Relaxed point defects in Y8P3S4 (C2/m)

Each is one defect in a periodic cell, named by the atoms that it adds and removes. Nearby atoms may have rearranged, and its site needn't be the most stable one. Unless it was free, the lattice is the bulk crystal's, which may come from another functional.

One S vacancy (P12S15Y32), relaxed in r2SCAN:
59
Lattice="0 -11.1335 0 -11.0988 5.5668 5.5712 -22.2116 22.267 -0.01" pbc="T T T"
Y 0 -8.394 0
P -5.543 -5.567 0.003
Y -2.815 -5.567 0.02
S -8.328 -2.784 -0.003
Y -5.548 -2.815 0
Y 0 -2.74 0
Y -8.348 0 0.035
P 0 0 0
Y -11.106 2.761 -0.005
S -8.328 2.784 -0.003
Y -5.548 2.815 0
Y -13.912 5.567 0.025
S -11.106 5.567 -0.005
Y -11.106 8.373 -0.005
Y -19.457 11.134 0.021
S -16.659 11.134 -0.002
P -11.106 11.134 -0.005
S -19.435 13.921 -0.005
S -19.435 19.48 -0.005
Y -11.112 0 2.744
Y -5.549 -5.567 2.767
P -11.102 -2.774 2.788
Y -8.331 -2.75 2.791
P -5.549 -2.783 2.786
S -8.321 0 2.785
Y -13.871 2.795 2.785
P -11.102 2.774 2.788
Y -8.331 2.75 2.791
P -5.549 2.783 2.786
Y -16.65 5.567 2.76
S -13.876 5.567 2.781
Y -11.096 5.567 2.798
Y -13.871 8.338 2.785
Y -19.439 8.362 2.776
P -16.655 8.35 2.781
Y -22.214 11.134 2.764
S -19.435 11.134 2.78
Y -16.661 11.134 2.801
Y -24.979 13.95 2.77
P -22.208 13.926 2.773
Y -19.439 13.905 2.776
P -16.655 13.917 2.781
S -24.99 16.7 2.776
Y -22.199 16.7 2.817
Y -24.979 19.451 2.77
P -22.208 19.475 2.773
Y -27.761 22.267 2.794
Y -13.853 5.567 5.54
Y -19.399 11.134 5.536
Y -24.962 16.7 5.526
Y -30.495 22.267 5.541
S -13.876 2.779 5.566
S -16.651 5.567 5.563
S -13.876 8.354 5.566
Y -27.762 13.885 5.561
S -24.982 13.916 5.564
Y -27.762 19.515 5.561
S -24.982 19.484 5.564
P -27.768 22.267 5.558
